Relaxed surfaces of C8H (P-3m1)

Miller indices refer to the conventional cell with roughly a = 2.5 Å, c = 19.0 Å. A slab's termination, or an adsorbate's site, needn't be the most stable one. Unless it was free, the lattice is the bulk crystal's, which may come from another functional.

A (0001) slab (16 C and 2 H atoms), relaxed in r2SCAN+rVV10:
18
Lattice="2.5163 0 0 -1.2582 2.1792 0 0 0 30.0815" pbc="T T F"
H 1.258 0.726 6.51
C 1.258 0.726 7.615
C 0 0 8.102
C 0 0 9.649
C 0 1.453 10.162
C 0 1.453 11.703
C 1.258 0.726 12.216
C 1.258 0.726 13.757
C 0 0 14.27
C 0 0 15.811
C 0 1.453 16.325
C 0 1.453 17.865
C 1.258 0.726 18.379
C 1.258 0.726 19.92
C 0 0 20.432
C 0 0 21.98
C 0 1.453 22.467
H 0 1.453 23.572
